Relaxed structures: ZnN6

Biaxial strain was applied to ZnN6 in the (010) plane. Positive strain is tensile. The atoms and the rest of the lattice relaxed, so that the only stress is the imposed one.

ZnN6 (C2), +0.8% biaxial strain in the (010) plane, relaxed in HSE06 (VASP):
{"group": "C2", "cell": {"a": 11.257, "b": 5.71, "c": 7.291, "beta": 116.02}, "sites": [["N", "2a", 0, 0.4449, 0], ["N", "2a", 0, 0.6433, 0], ["N", "2a", 0, 0.8573, 0], ["N", "2b", 0, 0.1641, 0.5], ["N", "4c", 0.0796, 0.1723, 0.669], ["N", "4c", 0.1665, 0.6604, 0.5147], ["N", "4c", 0.1953, 0.6794, 0.6839], ["N", "4c", 0.2242, 0.704, 0.8646], ["Zn", "4c", 0.1408, 0.9954, 0.9296]]}

ZnN6 (C2), +0.8% biaxial strain in the (010) plane, relaxed in PBEsol (VASP):
{"group": "C2", "cell": {"a": 11.146, "b": 5.504, "c": 7.109, "beta": 114.92}, "sites": [["N", "2a", 0, 0.4189, 0], ["N", "2a", 0, 0.6274, 0], ["N", "2a", 0, 0.8499, 0], ["N", "2b", 0, 0.1724, 0.5], ["N", "4c", 0.0824, 0.1823, 0.6707], ["N", "4c", 0.1632, 0.6629, 0.4993], ["N", "4c", 0.1939, 0.6805, 0.6746], ["N", "4c", 0.2238, 0.705, 0.86], ["Zn", "4c", 0.1396, 0.0013, 0.9312]]}

ZnN6 (C2), +0.8% biaxial strain in the (010) plane, relaxed in r2SCAN (VASP):
{"group": "C2", "cell": {"a": 11.019, "b": 5.567, "c": 7.228, "beta": 117.4}, "sites": [["N", "2a", 0, 0.4226, 0], ["N", "2a", 0, 0.6279, 0], ["N", "2a", 0, 0.8477, 0], ["N", "2b", 0, 0.1759, 0.5], ["N", "4c", 0.0838, 0.1857, 0.6744], ["N", "4c", 0.1565, 0.6676, 0.4967], ["N", "4c", 0.1881, 0.6811, 0.6711], ["N", "4c", 0.219, 0.7003, 0.8557], ["Zn", "4c", 0.1396, 0.9946, 0.9305]]}

ZnN6 (C2), +1.6% biaxial strain in the (010) plane, relaxed in HSE06 (VASP):
{"group": "C2", "cell": {"a": 11.346, "b": 5.675, "c": 7.349, "beta": 116.02}, "sites": [["N", "2a", 0, 0.4432, 0], ["N", "2a", 0, 0.6429, 0], ["N", "2a", 0, 0.8582, 0], ["N", "2b", 0, 0.1629, 0.5], ["N", "4c", 0.0776, 0.1712, 0.6685], ["N", "4c", 0.1683, 0.6604, 0.5198], ["N", "4c", 0.1965, 0.6797, 0.6876], ["N", "4c", 0.2247, 0.7047, 0.8667], ["Zn", "4c", 0.1396, 0.9968, 0.9289]]}

ZnN6 (C2), +1.6% biaxial strain in the (010) plane, relaxed in PBEsol (VASP):
{"group": "C2", "cell": {"a": 11.234, "b": 5.467, "c": 7.166, "beta": 114.92}, "sites": [["N", "2a", 0, 0.4163, 0], ["N", "2a", 0, 0.6263, 0], ["N", "2a", 0, 0.8502, 0], ["N", "2b", 0, 0.1714, 0.5], ["N", "4c", 0.0805, 0.1815, 0.6703], ["N", "4c", 0.1652, 0.6633, 0.5045], ["N", "4c", 0.1953, 0.681, 0.6783], ["N", "4c", 0.2244, 0.7057, 0.8622], ["Zn", "4c", 0.1384, 0.0028, 0.9305]]}

ZnN6 (C2), +1.6% biaxial strain in the (010) plane, relaxed in r2SCAN (VASP):
{"group": "C2", "cell": {"a": 11.106, "b": 5.533, "c": 7.285, "beta": 117.4}, "sites": [["N", "2a", 0, 0.4208, 0], ["N", "2a", 0, 0.6274, 0], ["N", "2a", 0, 0.8486, 0], ["N", "2b", 0, 0.1751, 0.5], ["N", "4c", 0.0819, 0.1852, 0.6738], ["N", "4c", 0.1581, 0.6677, 0.5018], ["N", "4c", 0.1893, 0.6812, 0.6747], ["N", "4c", 0.2196, 0.7005, 0.8579], ["Zn", "4c", 0.1384, 0.9958, 0.9294]]}

ZnN6 (C2), +2.4% biaxial strain in the (010) plane, relaxed in HSE06 (VASP):
{"group": "C2", "cell": {"a": 11.435, "b": 5.636, "c": 7.407, "beta": 116.02}, "sites": [["N", "2a", 0, 0.4412, 0], ["N", "2a", 0, 0.6423, 0], ["N", "2a", 0, 0.8591, 0], ["N", "2b", 0, 0.1619, 0.5], ["N", "4c", 0.0756, 0.1704, 0.668], ["N", "4c", 0.17, 0.66, 0.5248], ["N", "4c", 0.1976, 0.6799, 0.6911], ["N", "4c", 0.2252, 0.7054, 0.8687], ["Zn", "4c", 0.1385, 0.9984, 0.9282]]}

ZnN6 (C2), +2.4% biaxial strain in the (010) plane, relaxed in PBEsol (VASP):
{"group": "C2", "cell": {"a": 11.322, "b": 5.43, "c": 7.222, "beta": 114.92}, "sites": [["N", "2a", 0, 0.4137, 0], ["N", "2a", 0, 0.6252, 0], ["N", "2a", 0, 0.8506, 0], ["N", "2b", 0, 0.1703, 0.5], ["N", "4c", 0.0786, 0.1805, 0.6698], ["N", "4c", 0.1671, 0.6634, 0.5095], ["N", "4c", 0.1965, 0.6815, 0.6818], ["N", "4c", 0.225, 0.7065, 0.8642], ["Zn", "4c", 0.1373, 0.0045, 0.9299]]}

ZnN6 (C2), +2.4% biaxial strain in the (010) plane, relaxed in r2SCAN (VASP):
{"group": "C2", "cell": {"a": 11.194, "b": 5.49, "c": 7.343, "beta": 117.4}, "sites": [["N", "2a", 0, 0.4173, 0], ["N", "2a", 0, 0.6255, 0], ["N", "2a", 0, 0.8484, 0], ["N", "2b", 0, 0.1744, 0.5], ["N", "4c", 0.0796, 0.1847, 0.6733], ["N", "4c", 0.1593, 0.6682, 0.5065], ["N", "4c", 0.1902, 0.6818, 0.678], ["N", "4c", 0.2201, 0.7012, 0.8598], ["Zn", "4c", 0.1371, 0.9976, 0.9292]]}

ZnN6 (C2), +2.4% biaxial strain in the (010) plane, other dimensions held, relaxed in HSE06 (VASP):
{"group": "C2", "cell": {"a": 11.435, "b": 5.748, "c": 7.407, "beta": 116.02}, "sites": [["N", "2a", 0, 0.4532, 0], ["N", "2a", 0, 0.6504, 0], ["N", "2a", 0, 0.8632, 0], ["N", "2b", 0, 0.1565, 0.5], ["N", "4c", 0.0765, 0.1646, 0.6676], ["N", "4c", 0.1686, 0.6582, 0.5269], ["N", "4c", 0.1969, 0.6791, 0.6933], ["N", "4c", 0.2255, 0.7058, 0.8712], ["Zn", "4c", 0.1397, 0.9968, 0.9285]]}

ZnN6 (C2), +2.4% biaxial strain in the (010) plane, other dimensions held, relaxed in PBEsol (VASP):
{"group": "C2", "cell": {"a": 11.322, "b": 5.543, "c": 7.222, "beta": 114.92}, "sites": [["N", "2a", 0, 0.4275, 0], ["N", "2a", 0, 0.6346, 0], ["N", "2a", 0, 0.8558, 0], ["N", "2b", 0, 0.1649, 0.5], ["N", "4c", 0.0792, 0.1748, 0.6694], ["N", "4c", 0.1659, 0.6609, 0.5117], ["N", "4c", 0.196, 0.6803, 0.684], ["N", "4c", 0.2254, 0.7066, 0.8666], ["Zn", "4c", 0.1387, 0.0023, 0.93]]}

ZnN6 (C2), +2.4% biaxial strain in the (010) plane, other dimensions held, relaxed in r2SCAN (VASP):
{"group": "C2", "cell": {"a": 11.194, "b": 5.61, "c": 7.343, "beta": 117.4}, "sites": [["N", "2a", 0, 0.4313, 0], ["N", "2a", 0, 0.635, 0], ["N", "2a", 0, 0.8536, 0], ["N", "2b", 0, 0.1693, 0.5], ["N", "4c", 0.0802, 0.1792, 0.6731], ["N", "4c", 0.1575, 0.6653, 0.5082], ["N", "4c", 0.1892, 0.6803, 0.6799], ["N", "4c", 0.2203, 0.7013, 0.8621], ["Zn", "4c", 0.1388, 0.9956, 0.9296]]}
